Relaxed structures: ZnS0.375Te0.625/Hg0.375Mg0.625S on Hg0.375Mg0.625S(001)

Each layer is strained to the substrate's lattice, and an alloy is one quasirandom cell.

Bulk ZnS0.375Te0.625, strained in its (001) plane (ZnS0.375Te0.625), relaxed in r2SCAN+rVV10:
{"group": "Pm", "cell": {"a": 8.125, "b": 8.125, "c": 11.768, "beta": 90.0}, "sites": [["S", "1a", 0.0074, 0, 0.4275], ["S", "1a", 0.493, 0, 0.9465], ["S", "1a", 0.4941, 0, 0.4299], ["S", "1b", 0.4901, 0.5, 0.4299], ["S", "2c", 0.2587, 0.2439, 0.1964], ["Te", "1a", 0.0042, 0, 0.9444], ["Te", "1b", 0.0049, 0.5, 0.4306], ["Te", "1b", 0.0057, 0.5, 0.946], ["Te", "1b", 0.4946, 0.5, 0.9444], ["Te", "2c", 0.2556, 0.2426, 0.6797], ["Te", "2c", 0.7439, 0.2431, 0.68], ["Te", "2c", 0.7449, 0.2441, 0.1934], ["Zn", "1a", 0.2538, 0, 0.3121], ["Zn", "1a", 0.2711, 0, 0.8218], ["Zn", "1a", 0.7263, 0, 0.827], ["Zn", "1a", 0.7497, 0, 0.3335], ["Zn", "1b", 0.2491, 0.5, 0.8054], ["Zn", "1b", 0.2679, 0.5, 0.2998], ["Zn", "1b", 0.7269, 0.5, 0.3208], ["Zn", "1b", 0.7508, 0.5, 0.8115], ["Zn", "2c", 0.0017, 0.2267, 0.5494], ["Zn", "2c", 0.0229, 0.2487, 0.0823], ["Zn", "2c", 0.4806, 0.2303, 0.0671], ["Zn", "2c", 0.497, 0.2498, 0.5362]]}

Bulk Hg0.375Mg0.625S, strained in its (001) plane (6 Hg, 10 Mg and 16 S atoms), relaxed in r2SCAN+rVV10:
32
Lattice="8.1247 0 0 0 8.1247 0 0 0 11.4683" pbc="T T T"
Mg 4.063 0 0.661
Mg 4.061 4.076 0.681
Mg 8.122 4.063 0.698
Hg 0 8.1 0.658
S 2.033 4.154 2.048
S 6.088 4.153 2.05
S 2.107 8.052 2.121
S 6.018 8.051 2.122
Hg 2.056 2.061 3.515
Hg 6.07 2.061 3.516
Mg 2.049 6.075 3.563
Mg 6.075 6.075 3.563
S 0 6.094 4.902
S 0.001 2.038 5.022
S 4.062 6.006 4.965
S 4.063 2.089 5.098
Hg 0.001 4.104 6.528
Mg 4.063 4.089 6.482
Hg 0.001 8.09 6.502
Hg 4.063 8.071 6.48
S 2.121 4.069 7.959
S 6.004 4.069 7.958
S 2.034 8.12 8.045
S 6.092 8.12 8.045
Mg 2.055 2.058 9.354
Mg 6.07 2.058 9.353
Mg 2.056 6.068 9.355
Mg 6.069 6.069 9.355
S 0 2.11 10.698
S 0 5.988 10.666
S 4.062 2.043 10.776
S 4.063 6.095 10.756

A superlattice of the two layers (9 Hg, 15 Mg, 35 S, 13 Te and 24 Zn atoms), relaxed in r2SCAN:
96
Lattice="8.1247 0 0 0 8.1247 0 0 0 34.8785" pbc="T T T"
Zn 3.896 0.004 0.761
Zn 0.177 4.103 0.816
Zn 3.895 4.072 0.776
Zn 0.176 8.099 0.811
S 2.059 0.016 2.237
Te 6.077 0.019 2.198
S 2.057 4.059 2.244
Te 6.078 4.055 2.203
Zn 2.139 6.101 3.498
Zn 2.049 2.035 3.581
Zn 6.085 2.035 3.82
Zn 5.94 6.1 3.757
S 0.048 2.038 4.983
S 4.01 2.036 4.987
S 3.985 6.099 5.01
Te 0.043 6.1 5.088
Zn 4.034 0.011 6.274
Zn 4.033 4.062 6.276
Zn 0.011 0.217 6.457
Zn 0.012 3.86 6.46
Te 2.08 0.066 7.993
Te 6.035 0.061 7.996
Te 2.081 4.004 7.998
Te 6.035 4.009 7.999
Zn 2.021 6.1 9.498
Zn 6.1 6.098 9.562
Zn 2.2 2.031 9.686
Zn 5.899 2.032 9.737
Te 0.03 2.034 11.145
Te 4.021 6.102 11.146
S 4.007 2.026 11.162
Te 0.043 6.098 11.17
Zn 3.922 0.168 12.617
Zn 3.911 3.897 12.587
Zn 0.183 0.019 12.79
Zn 0.18 4.051 12.788
S 2.107 0.066 14.142
Te 6.055 0.065 14.137
S 2.113 4.005 14.124
Te 6.039 4 14.112
Zn 2.204 6.099 15.337
Zn 2.064 2.041 15.547
Zn 5.852 6.091 15.609
Zn 6.099 2.041 15.824
Te 0.039 5.959 16.816
S 0.081 2.07 16.926
S 3.956 6.105 16.937
S 4.005 2.041 16.983
Mg 4.031 0.006 18.373
Mg 4.023 4.079 18.371
Hg 0.064 8.113 18.487
Mg 0.033 3.86 18.581
S 6.051 4.137 19.795
S 2.075 4.141 19.873
S 5.991 8.068 19.867
S 2.168 8.074 19.961
Hg 6.025 2.052 21.312
Mg 6.072 6.086 21.325
Hg 2.103 2.067 21.384
Mg 2.056 6.086 21.383
S 8.114 6.089 22.701
S 8.11 2.043 22.821
S 4.078 5.996 22.783
S 4.087 2.084 22.978
Mg 4.067 4.1 24.336
Hg 4.065 8.037 24.336
Hg 0.006 8.094 24.316
Hg 0.005 4.098 24.36
S 2.121 4.071 25.823
S 6.011 4.071 25.814
S 2.027 8.115 25.909
S 6.106 8.117 25.899
Mg 2.058 2.055 27.24
Mg 6.076 2.057 27.216
Mg 2.06 6.069 27.245
Mg 6.075 6.07 27.216
S 8.114 5.971 28.546
S 8.116 2.118 28.583
S 4.084 6.094 28.644
S 4.081 2.048 28.667
Mg 4.099 0 30.033
Hg 8.064 8.09 29.992
Mg 4.101 4.082 30.062
Mg 8.092 4.065 30.075
S 2.032 4.176 31.378
S 2.09 8.036 31.42
S 6.098 4.153 31.507
S 6.024 8.052 31.558
Hg 2.012 2.054 32.778
Mg 2.036 6.094 32.896
Hg 6.111 2.052 33.028
Mg 6.094 6.086 33.04
S 3.968 2.046 34.44
S 0.079 6.098 34.376
S 3.991 6.095 34.372
S 0.097 2.041 34.486
